Relaxed structures: amorphous Al0.8Ga0.2O1.09N0.27 on GaN

The learned potential PET-MAD made the insulator by melting and quenching. DFT then relaxed each cell, the stacks only partly.

A periodic stack with two interfaces, and hydrogen caps where the channel is cut (Al48Ga132H18N138O72), relaxed in r2SCAN:
408
Lattice="9.5674 5.5237 0 -9.5674 5.5237 0 0 0 47.9456" pbc="T T T"
Ga 0.007 0.017 0.038
Ga 4.796 2.791 0.023
Ga 0 5.542 0.05
Ga -6.393 5.574 0.007
Ga 1.569 2.807 0.147
Ga 6.42 5.5 0.069
Ga 3.159 5.566 0.141
N -7.977 4.619 0.626
N -4.802 4.617 0.621
N -1.63 4.621 0.578
N 4.788 4.628 0.638
N -3.199 7.353 0.629
N 6.324 7.364 0.614
N -0.057 1.883 0.653
N 3.188 1.89 0.664
N 1.576 4.626 0.727
N 0.001 7.36 0.679
N 3.155 7.409 0.668
N -1.556 10.099 0.662
Ga -0.015 1.845 2.608
Ga -4.784 4.603 2.571
Ga -1.603 4.609 2.572
Ga 1.589 4.61 2.647
Ga 4.787 4.603 2.607
Ga -6.371 7.367 2.611
Ga -3.183 7.358 2.577
Ga 0.006 7.372 2.593
Ga 3.183 7.386 2.595
Ga 6.364 7.368 2.58
Ga -1.582 10.114 2.601
Ga 1.595 10.121 2.576
N 0 0 3.237
N -4.784 2.762 3.237
N -1.595 2.762 3.237
N 1.595 2.762 3.237
N 4.784 2.762 3.237
N -6.378 5.524 3.237
N -3.189 5.524 3.237
N 0 5.524 3.237
N 3.189 5.524 3.237
N 6.378 5.524 3.237
N -1.595 8.286 3.237
N 1.595 8.286 3.237
Ga 0 0 5.194
Ga -4.784 2.762 5.194
Ga -1.595 2.762 5.194
Ga 1.595 2.762 5.194
Ga 4.784 2.762 5.194
Ga -6.378 5.524 5.194
Ga -3.189 5.524 5.194
Ga 0 5.524 5.194
Ga 3.189 5.524 5.194
Ga 6.378 5.524 5.194
Ga -1.595 8.286 5.194
Ga 1.595 8.286 5.194
N -3.189 1.841 5.835
N 0 1.841 5.835
N 3.189 1.841 5.835
N -7.973 4.603 5.835
N -4.784 4.603 5.835
N -1.595 4.603 5.835
N 1.595 4.603 5.835
N 4.784 4.603 5.835
N 7.973 4.603 5.835
N -3.189 7.365 5.835
N 0 7.365 5.835
N 3.189 7.365 5.835
Ga -3.189 1.841 7.792
Ga 0 1.841 7.792
Ga 3.189 1.841 7.792
Ga -7.973 4.603 7.792
Ga -4.784 4.603 7.792
Ga -1.595 4.603 7.792
Ga 1.595 4.603 7.792
Ga 4.784 4.603 7.792
Ga 7.973 4.603 7.792
Ga -3.189 7.365 7.792
Ga 0 7.365 7.792
Ga 3.189 7.365 7.792
N 0 0 8.432
N -4.784 2.762 8.432
N -1.595 2.762 8.432
N 1.595 2.762 8.432
N 4.784 2.762 8.432
N -6.378 5.524 8.432
N -3.189 5.524 8.432
N 0 5.524 8.432
N 3.189 5.524 8.432
N 6.378 5.524 8.432
N -1.595 8.286 8.432
N 1.595 8.286 8.432
Ga 0 0 10.389
Ga -4.784 2.762 10.389
Ga -1.595 2.762 10.389
Ga 1.595 2.762 10.389
Ga 4.784 2.762 10.389
Ga -6.378 5.524 10.389
Ga -3.189 5.524 10.389
Ga 0 5.524 10.389
Ga 3.189 5.524 10.389
Ga 6.378 5.524 10.389
Ga -1.595 8.286 10.389
Ga 1.595 8.286 10.389
N -3.189 1.841 11.029
N 0 1.841 11.029
N 3.189 1.841 11.029
N -7.973 4.603 11.029
N -4.784 4.603 11.029
N -1.595 4.603 11.029
N 1.595 4.603 11.029
N 4.784 4.603 11.029
N 7.973 4.603 11.029
N -3.189 7.365 11.029
N 0 7.365 11.029
N 3.189 7.365 11.029
H -3.189 1.841 12.049
H 0 1.841 12.049
H 3.189 1.841 12.049
H -7.973 4.603 12.049
H -1.595 4.603 12.049
H 4.784 4.603 12.049
H -3.189 7.365 12.049
H 0 7.365 12.049
H 3.189 7.365 12.049
H -3.189 1.841 16.009
H 0 1.841 16.009
H 3.189 1.841 16.009
H -7.973 4.603 16.009
H -1.595 4.603 16.009
H 4.784 4.603 16.009
H -3.189 7.365 16.009
H 0 7.365 16.009
H 3.189 7.365 16.009
N -3.189 1.841 17.029
N 0 1.841 17.029
N 3.189 1.841 17.029
N -7.973 4.603 17.029
N -4.784 4.603 17.029
N -1.595 4.603 17.029
N 1.595 4.603 17.029
N 4.784 4.603 17.029
N 7.973 4.603 17.029
N -3.189 7.365 17.029
N 0 7.365 17.029
N 3.189 7.365 17.029
Ga 0 0 17.669
Ga -4.784 2.762 17.669
Ga -1.595 2.762 17.669
Ga 1.595 2.762 17.669
Ga 4.784 2.762 17.669
Ga -6.378 5.524 17.669
Ga -3.189 5.524 17.669
Ga 0 5.524 17.669
Ga 3.189 5.524 17.669
Ga 6.378 5.524 17.669
Ga -1.595 8.286 17.669
Ga 1.595 8.286 17.669
N 0 0 19.626
N -4.784 2.762 19.626
N -1.595 2.762 19.626
N 1.595 2.762 19.626
N 4.784 2.762 19.626
N -6.378 5.524 19.626
N -3.189 5.524 19.626
N 0 5.524 19.626
N 3.189 5.524 19.626
N 6.378 5.524 19.626
N -1.595 8.286 19.626
N 1.595 8.286 19.626
Ga -3.189 1.841 20.266
Ga 0 1.841 20.266
Ga 3.189 1.841 20.266
Ga -7.973 4.603 20.266
Ga -4.784 4.603 20.266
Ga -1.595 4.603 20.266
Ga 1.595 4.603 20.266
Ga 4.784 4.603 20.266
Ga 7.973 4.603 20.266
Ga -3.189 7.365 20.266
Ga 0 7.365 20.266
Ga 3.189 7.365 20.266
N -3.189 1.841 22.223
N 0 1.841 22.223
N 3.189 1.841 22.223
N -7.973 4.603 22.223
N -4.784 4.603 22.223
N -1.595 4.603 22.223
N 1.595 4.603 22.223
N 4.784 4.603 22.223
N 7.973 4.603 22.223
N -3.189 7.365 22.223
N 0 7.365 22.223
N 3.189 7.365 22.223
Ga 0 0 22.863
Ga -4.784 2.762 22.863
Ga -1.595 2.762 22.863
Ga 1.595 2.762 22.863
Ga 4.784 2.762 22.863
Ga -6.378 5.524 22.863
Ga -3.189 5.524 22.863
Ga 0 5.524 22.863
Ga 3.189 5.524 22.863
Ga 6.378 5.524 22.863
Ga -1.595 8.286 22.863
Ga 1.595 8.286 22.863
N 0 0 24.82
N -4.784 2.762 24.82
N -1.595 2.762 24.82
N 1.595 2.762 24.82
N 4.784 2.762 24.82
N -6.378 5.524 24.82
N -3.189 5.524 24.82
N 0 5.524 24.82
N 3.189 5.524 24.82
N 6.378 5.524 24.82
N -1.595 8.286 24.82
N 1.595 8.286 24.82
Ga -0.001 1.837 25.449
Ga -4.789 4.603 25.449
Ga -1.595 4.599 25.44
Ga -3.194 1.843 25.463
Ga 1.604 4.608 25.461
Ga 4.787 4.607 25.496
Ga 7.977 4.604 25.47
Ga -6.362 7.368 25.466
Ga -3.181 7.37 25.495
Ga 0.005 7.365 25.455
Ga 3.185 7.356 25.458
Ga 1.583 10.117 25.482
N 0.01 1.841 27.38
N -3.205 1.868 27.411
N -4.806 4.607 27.387
N -1.606 4.579 27.371
N 1.629 4.595 27.404
N 0.024 7.332 27.382
N 3.193 7.323 27.385
N -6.313 7.369 27.42
N -1.573 10.121 27.402
N 1.568 10.084 27.441
N 4.821 4.605 27.457
N -3.133 7.359 27.494
Ga -1.588 2.747 27.999
Ga 1.623 2.746 27.964
Ga -6.407 5.511 28.007
Ga -3.197 5.487 28.011
Ga -0.002 5.484 27.99
Ga 4.747 8.284 28.01
Ga -0.014 0.01 28.117
Ga 3.22 5.512 28.123
Ga 6.426 5.545 28.082
Ga 1.617 8.227 28.07
Ga -4.718 8.302 28.129
Ga -1.51 8.31 28.069
O 1.718 2.696 29.824
O -3.27 5.074 29.838
O 4.24 8.472 29.8
O -1.587 2.798 29.911
N -0.121 5.346 29.894
O -6.519 5.537 29.86
O 6.683 5.738 29.857
O 1.638 7.767 29.917
O -0.898 8.394 29.857
N -0.03 0.275 30.001
O 5.114 2.996 29.987
N 3.182 5.48 30.071
Al -1.684 4.458 30.541
Ga 1.53 4.49 30.532
Al 1.666 0.992 30.578
Al -1.63 1.163 30.64
Al 0.1 7.074 30.573
Al -4.953 4.523 30.666
Al 3.207 7.32 30.735
Al 4.529 4.503 30.945
Al -0.511 9.773 30.995
Al -4.525 7.485 31.505
O -5.045 5.866 31.829
O -4.04 3.643 31.949
O 3.9 3.192 32.102
O 5.219 5.59 32.055
O 0.874 10.063 32.138
O -1.768 9.431 32.166
O 1.579 1.584 32.268
O 1.404 4.409 32.342
O -1.63 4.768 32.251
O -3.025 7.057 32.3
O -1.343 0.883 32.39
N 0.082 7.155 32.378
O 3.136 7.975 32.417
Al -3.364 5.267 32.68
Al 0.321 0.527 33.047
Al 2.37 3.058 33.004
Ga 6.598 5.141 33.091
Ga 1.365 8.411 33.053
Al -1.756 7.943 33.201
Al -0.233 5.43 33.267
Al -4.783 2.99 33.472
O 5.823 7.161 34.115
O -3.94 4.657 34.199
O -1.438 6.523 34.316
N -3.102 9.114 34.353
O 0.26 4.296 34.514
O 0.494 8.955 34.548
O 0.55 0.905 34.69
O 3.11 2.614 34.675
O -5.891 3.444 34.904
Al -4.642 8.294 35.325
Al -5.041 5.115 35.491
Al 1.853 1.607 35.595
Ga 6.468 7.205 35.772
Al -0.357 3.769 35.996
Al -1.968 6.629 35.955
Al -2.525 9.565 36.033
N -3.935 6.673 36.075
O -1.654 2.618 36.318
O -6.642 5.888 36.306
Ga 0.453 9.029 36.321
Al 3.76 8.358 36.541
O 0.74 2.473 36.721
O 5.213 3.951 36.697
N -1.354 8.312 36.721
O -0.956 5.295 36.789
N 7.244 5.694 36.792
O 4.8 6.979 36.873
Al -0.642 1.136 37.032
O 2.047 8.135 37.031
O -4.688 4.217 37.064
O 0.546 10.706 37.268
Al 5.465 5.492 37.529
Al -4.087 5.84 37.753
Al -7.34 5.515 37.998
Al -0.76 5.594 38.526
Al -1.515 8.057 38.528
N -2.521 6.352 38.719
O -5.503 5.946 38.847
Al 1.838 7.805 38.79
O -0.9 1.413 38.925
O 1.841 1.488 38.92
O 0.302 4.248 39.117
N 0.075 7.211 39.098
O 2.451 9.53 39.133
O 5.745 5.274 39.277
O 2.661 6.432 39.433
Al 0.472 2.439 39.513
Ga 7.678 5.479 39.501
O 3.129 3.85 39.8
Al 1.762 5.039 39.953
N -1.495 9.283 39.951
Ga -6.27 7.424 40.073
Al -5.794 4.695 40.198
Al 4.815 4.128 40.309
Al -3.186 6.471 40.441
N -4.375 7.858 40.704
O -3.981 4.922 40.764
Ga -0.351 8.032 40.828
O 1.087 2.628 41.144
O -6.642 5.899 41.215
O -2.659 2.346 41.275
O 3.939 8.755 41.298
O 0.855 5.446 41.504
O -1.715 6.555 41.495
Al -3.924 3.44 41.694
O 4.628 4.437 42.034
O 1.123 8.044 41.963
Al -0.739 5.453 42.426
Al 2.727 8.52 42.509
Al -4.231 8.24 42.572
Al -1.922 2.472 42.827
Al 1.081 3.152 42.787
Al -6.63 6.099 42.939
Al 1.475 6.346 42.929
O -0.676 3.748 42.952
Al 3.737 5.178 43.277
O -3.366 3.467 43.489
N -5.114 6.908 43.472
N 3.121 6.979 43.451
O 1.551 1.569 43.62
O -6.822 4.408 43.568
O -1.509 1.057 43.653
N 2.028 4.5 43.691
O -3.057 8.832 43.69
O -0.104 6.498 43.757
O 4.841 5.377 44.629
Al 5.967 4.05 45.118
Ga -4.792 6.622 45.242
Al 3.823 6.777 45.199
Al -3.487 3.629 45.268
Ga -1.602 0.938 45.391
Ga 1.602 1.281 45.44
Ga -6.763 3.919 45.407
Al -0.047 7.238 45.414
Al 1.654 4.618 45.49
N 1.462 8.252 45.937
N 4.502 8.359 45.913
O -2.101 2.696 46.05
O -3.511 5.31 45.966
N -6.466 5.763 46.037
O 0.046 0.488 46.141
O 0.254 5.552 46.147
O -1.483 7.903 46.125
O -4.508 8.318 46.121
O 1.564 2.988 46.218
O 6.836 5.223 46.196
O 2.932 5.618 46.257
Ga 1.542 8.277 47.833
Ga -1.666 2.786 47.925
Ga -3.226 5.54 47.864
Ga -1.58 8.248 47.891
Ga 4.704 8.302 47.87

A periodic stack with two interfaces, and hydrogen caps where the channel is cut (Al48Ga132H18N138O72), relaxed in r2SCAN:
408
Lattice="9.5674 5.5237 0 -9.5674 5.5237 0 0 0 47.5183" pbc="T T T"
Ga 1.669 2.794 -0.001
Ga -3.175 5.45 0.013
Ga 3.224 5.534 0.043
Ga -1.602 8.207 0.038
Ga 1.546 8.318 0.011
Ga -0.005 0.067 0.139
Ga -6.391 5.524 0.097
N -4.788 4.585 0.628
N -1.565 4.564 0.593
N 4.824 4.564 0.582
N 0.007 7.327 0.631
N 6.394 7.338 0.642
N 3.185 7.413 0.592
N -1.615 10.099 0.564
N 0.034 1.908 0.686
N -7.99 4.616 0.691
N 1.638 4.642 0.701
N -6.337 7.334 0.725
N -3.187 7.306 0.655
Ga -3.183 1.838 2.577
Ga 3.192 1.843 2.625
Ga 0.004 1.867 2.608
Ga -7.972 4.604 2.626
Ga -4.783 4.599 2.592
Ga -1.582 4.594 2.563
Ga 1.596 4.609 2.604
Ga 4.793 4.596 2.571
Ga 7.959 4.6 2.572
Ga -3.194 7.355 2.599
Ga 0.005 7.351 2.584
Ga 3.189 7.376 2.572
N 0 0 3.237
N -4.784 2.762 3.237
N -1.595 2.762 3.237
N 1.595 2.762 3.237
N 4.784 2.762 3.237
N -6.378 5.524 3.237
N -3.189 5.524 3.237
N 0 5.524 3.237
N 3.189 5.524 3.237
N 6.378 5.524 3.237
N -1.595 8.286 3.237
N 1.595 8.286 3.237
Ga 0 0 5.194
Ga -4.784 2.762 5.194
Ga -1.595 2.762 5.194
Ga 1.595 2.762 5.194
Ga 4.784 2.762 5.194
Ga -6.378 5.524 5.194
Ga -3.189 5.524 5.194
Ga 0 5.524 5.194
Ga 3.189 5.524 5.194
Ga 6.378 5.524 5.194
Ga -1.595 8.286 5.194
Ga 1.595 8.286 5.194
N -3.189 1.841 5.835
N 0 1.841 5.835
N 3.189 1.841 5.835
N -7.973 4.603 5.835
N -4.784 4.603 5.835
N -1.595 4.603 5.835
N 1.595 4.603 5.835
N 4.784 4.603 5.835
N 7.973 4.603 5.835
N -3.189 7.365 5.835
N 0 7.365 5.835
N 3.189 7.365 5.835
Ga -3.189 1.841 7.792
Ga 0 1.841 7.792
Ga 3.189 1.841 7.792
Ga -7.973 4.603 7.792
Ga -4.784 4.603 7.792
Ga -1.595 4.603 7.792
Ga 1.595 4.603 7.792
Ga 4.784 4.603 7.792
Ga 7.973 4.603 7.792
Ga -3.189 7.365 7.792
Ga 0 7.365 7.792
Ga 3.189 7.365 7.792
N 0 0 8.432
N -4.784 2.762 8.432
N -1.595 2.762 8.432
N 1.595 2.762 8.432
N 4.784 2.762 8.432
N -6.378 5.524 8.432
N -3.189 5.524 8.432
N 0 5.524 8.432
N 3.189 5.524 8.432
N 6.378 5.524 8.432
N -1.595 8.286 8.432
N 1.595 8.286 8.432
Ga 0 0 10.389
Ga -4.784 2.762 10.389
Ga -1.595 2.762 10.389
Ga 1.595 2.762 10.389
Ga 4.784 2.762 10.389
Ga -6.378 5.524 10.389
Ga -3.189 5.524 10.389
Ga 0 5.524 10.389
Ga 3.189 5.524 10.389
Ga 6.378 5.524 10.389
Ga -1.595 8.286 10.389
Ga 1.595 8.286 10.389
N -3.189 1.841 11.029
N 0 1.841 11.029
N 3.189 1.841 11.029
N -7.973 4.603 11.029
N -4.784 4.603 11.029
N -1.595 4.603 11.029
N 1.595 4.603 11.029
N 4.784 4.603 11.029
N 7.973 4.603 11.029
N -3.189 7.365 11.029
N 0 7.365 11.029
N 3.189 7.365 11.029
H -3.189 1.841 12.049
H 0 1.841 12.049
H 3.189 1.841 12.049
H -7.973 4.603 12.049
H -1.595 4.603 12.049
H 4.784 4.603 12.049
H -3.189 7.365 12.049
H 0 7.365 12.049
H 3.189 7.365 12.049
H -3.189 1.841 16.009
H 0 1.841 16.009
H 3.189 1.841 16.009
H -7.973 4.603 16.009
H -1.595 4.603 16.009
H 4.784 4.603 16.009
H -3.189 7.365 16.009
H 0 7.365 16.009
H 3.189 7.365 16.009
N -3.189 1.841 17.029
N 0 1.841 17.029
N 3.189 1.841 17.029
N -7.973 4.603 17.029
N -4.784 4.603 17.029
N -1.595 4.603 17.029
N 1.595 4.603 17.029
N 4.784 4.603 17.029
N 7.973 4.603 17.029
N -3.189 7.365 17.029
N 0 7.365 17.029
N 3.189 7.365 17.029
Ga 0 0 17.669
Ga -4.784 2.762 17.669
Ga -1.595 2.762 17.669
Ga 1.595 2.762 17.669
Ga 4.784 2.762 17.669
Ga -6.378 5.524 17.669
Ga -3.189 5.524 17.669
Ga 0 5.524 17.669
Ga 3.189 5.524 17.669
Ga 6.378 5.524 17.669
Ga -1.595 8.286 17.669
Ga 1.595 8.286 17.669
N 0 0 19.626
N -4.784 2.762 19.626
N -1.595 2.762 19.626
N 1.595 2.762 19.626
N 4.784 2.762 19.626
N -6.378 5.524 19.626
N -3.189 5.524 19.626
N 0 5.524 19.626
N 3.189 5.524 19.626
N 6.378 5.524 19.626
N -1.595 8.286 19.626
N 1.595 8.286 19.626
Ga -3.189 1.841 20.266
Ga 0 1.841 20.266
Ga 3.189 1.841 20.266
Ga -7.973 4.603 20.266
Ga -4.784 4.603 20.266
Ga -1.595 4.603 20.266
Ga 1.595 4.603 20.266
Ga 4.784 4.603 20.266
Ga 7.973 4.603 20.266
Ga -3.189 7.365 20.266
Ga 0 7.365 20.266
Ga 3.189 7.365 20.266
N -3.189 1.841 22.223
N 0 1.841 22.223
N 3.189 1.841 22.223
N -7.973 4.603 22.223
N -4.784 4.603 22.223
N -1.595 4.603 22.223
N 1.595 4.603 22.223
N 4.784 4.603 22.223
N 7.973 4.603 22.223
N -3.189 7.365 22.223
N 0 7.365 22.223
N 3.189 7.365 22.223
Ga 0 0 22.863
Ga -4.784 2.762 22.863
Ga -1.595 2.762 22.863
Ga 1.595 2.762 22.863
Ga 4.784 2.762 22.863
Ga -6.378 5.524 22.863
Ga -3.189 5.524 22.863
Ga 0 5.524 22.863
Ga 3.189 5.524 22.863
Ga 6.378 5.524 22.863
Ga -1.595 8.286 22.863
Ga 1.595 8.286 22.863
N 0 0 24.82
N -4.784 2.762 24.82
N -1.595 2.762 24.82
N 1.595 2.762 24.82
N 4.784 2.762 24.82
N -6.378 5.524 24.82
N -3.189 5.524 24.82
N 0 5.524 24.82
N 3.189 5.524 24.82
N 6.378 5.524 24.82
N -1.595 8.286 24.82
N 1.595 8.286 24.82
Ga -0.002 1.843 25.444
Ga 1.583 4.598 25.443
Ga 4.788 4.597 25.429
Ga -6.38 7.356 25.449
Ga 3.192 7.379 25.442
Ga -7.977 4.619 25.501
Ga -4.788 4.611 25.494
Ga -1.601 4.604 25.472
Ga -3.178 7.361 25.489
Ga -0.009 7.381 25.476
Ga 6.375 7.364 25.46
Ga -1.588 10.123 25.501
N -0.012 1.869 27.364
N -1.613 4.604 27.433
N 1.55 4.602 27.389
N 4.776 4.587 27.359
N -6.396 7.346 27.367
N -3.172 7.352 27.437
N -0.02 7.419 27.423
N 3.192 7.405 27.385
N 6.361 7.36 27.409
N -4.806 4.613 27.461
N 7.971 4.625 27.471
N -8.011 4.65 27.483
Ga 3.175 5.534 27.913
Ga -1.588 2.744 28.031
Ga 1.576 2.74 27.994
Ga 6.352 5.513 28.012
Ga -0.033 5.559 27.99
Ga -4.786 8.259 27.96
Ga 1.586 8.325 28.012
Ga -0.045 0.081 28.137
Ga -4.78 2.777 28.057
Ga -3.2 5.515 28.127
Ga -6.402 5.552 28.175
Ga -1.615 8.329 28.247
O 4.522 2.624 29.813
N 3.101 5.489 29.801
O -0.083 0.606 29.91
O -1.7 2.686 29.861
O 1.786 2.653 29.858
O 6.158 5.409 29.886
O -0.032 5.931 29.853
O 1.835 8.188 29.908
O 4.951 8.175 29.977
N -3.18 5.491 30.092
N -6.435 5.58 30.107
N -1.792 8.302 30.126
Al 3.142 3.671 30.354
Al 1.599 6.462 30.429
Ga 4.67 6.368 30.552
Ga -3.059 3.642 30.737
Al -4.81 6.48 30.659
Al -1.61 6.543 30.652
Al 1.396 1.041 30.839
Al 2.45 9.541 30.948
Al 7.07 4.246 30.974
Al -1.19 1.596 31.294
O -8.277 5.041 31.851
O 3.242 3.828 32.044
O 7.855 5.533 32.019
O 0.394 2.044 32.09
O 1.604 6.136 32.099
O -2.384 2.742 32.224
O 4.374 6.433 32.33
O 6.01 4.006 32.4
O -1.363 6.028 32.356
N -4.525 6.944 32.359
O 2.768 8.735 32.508
Al 4.592 3.086 32.965
Al 3 5.332 33.162
Al 0.262 5.943 33.225
Ga -3.091 6.317 33.316
Al 4.035 7.864 33.383
Al 1.712 9.936 33.436
Al 6.908 5.066 33.525
Ga 0.576 2.767 33.811
O -4.311 3.548 33.797
O 1.355 4.643 33.995
Al -2.689 2.859 34.148
O -6.547 5.282 34.163
O 3.929 4.045 34.336
O 0.225 7.25 34.282
O 6.617 6.619 34.368
O 3.21 6.718 34.449
O -1.01 3.428 34.538
O 0.63 10.39 34.8
N 6.994 4.142 35.142
N -3.327 6.144 35.097
N 1.63 2.274 35.236
Ga -4.959 4.967 35.197
Al 2.484 3.883 35.377
Al -7.55 6.051 35.458
Al 6.498 5.789 36.004
Al 0.2 7.004 35.96
Ga -2.812 7.853 36.043
Al -0.705 9.946 36.007
O -2.83 3.319 36.114
O -5.599 3.265 36.163
Al 3.311 6.921 36.215
Al -1.135 3.769 36.4
O -6.087 6.019 36.434
O -0.909 8.23 36.516
O 2.755 5.092 36.663
O -0.373 5.463 36.673
O 8.085 5.875 36.737
O 5.114 6.618 36.794
O 1.663 7.489 36.882
Al -4.188 2.873 37.122
O 0.653 10.318 37.467
O -0.58 2.569 37.623
Al -5.442 7.148 37.561
N -3.689 7.516 37.636
Al -0.374 0.721 38.173
Al 1.152 8.715 38.156
O 3.013 2.836 38.253
Al 2.672 4.58 38.41
Al -0.284 5.9 38.5
O -4.173 3.616 38.715
O -1.48 4.657 38.819
O 0.973 4.682 39.011
O -5.604 6.185 39.049
O 2.656 8.819 39.109
Al -0.189 3.257 39.228
N -0.178 7.699 39.197
O 8.258 5.432 39.398
O 0.787 1.737 39.502
Ga -3.646 6.97 39.452
N 3.729 5.55 39.59
Al 2.556 1.655 39.818
Al -2.824 4.085 39.751
Al -5.668 4.502 39.846
Ga -1.632 9.25 39.757
Ga 3.232 7.258 40.093
N -3.435 8.686 40.266
Al 4.576 4.235 40.581
O -1.692 2.945 40.654
N -3.521 5.485 40.687
O 3.122 3.004 40.885
O -6.853 5.612 40.909
O 4.289 8.566 41.008
Al 0.018 7.562 41.076
O 1.779 7.299 41.388
O -0.734 6.055 41.648
N -1.038 9.06 41.666
Al -2.42 5.706 42.125
Ga -3.071 8.788 42.184
Al -1.902 2.616 42.387
N 4.882 4.26 42.506
Al 3.196 3.478 42.6
Al -6.658 5.683 42.609
Al -5.101 3.071 42.73
Al -0.461 10.475 42.666
Al 2.082 6.616 42.967
O -1.215 1.073 43.082
O -8.291 5.162 43.229
O -2.912 7.072 43.238
O -3.499 2.494 43.299
N -1.766 4.293 43.317
O -5.479 4.637 43.312
N 1.857 4.766 43.262
O 3.123 1.803 43.355
Ga -0.085 5.173 43.351
O 3.638 7.212 43.515
O 0.495 7.108 43.705
O -1.009 9.852 44.261
Al -0.346 8.257 44.722
Al -2.921 3.596 44.762
Al 4.747 6.629 44.842
Al 8.01 6.214 44.87
Al -3.117 6.885 44.966
Al 1.989 4.661 45.128
Ga -8.252 4.991 45.061
Al -6.253 7.327 45.104
O 6.313 5.768 45.489
O -1.75 2.472 45.596
O -4.478 2.71 45.647
O -3.123 5.224 45.641
O 0.415 5.29 45.664
O 3.393 5.73 45.695
O -4.577 7.611 45.684
O -1.69 7.673 45.728
O -0.036 0.464 45.847
N 2.279 3.046 45.811
O -6.698 5.709 45.76
O 1.04 8.799 45.759
Ga 0.048 5.474 47.445
Ga 6.363 5.533 47.413
Ga -1.562 2.715 47.45
Ga -4.748 2.765 47.477
Ga -4.785 8.22 47.512
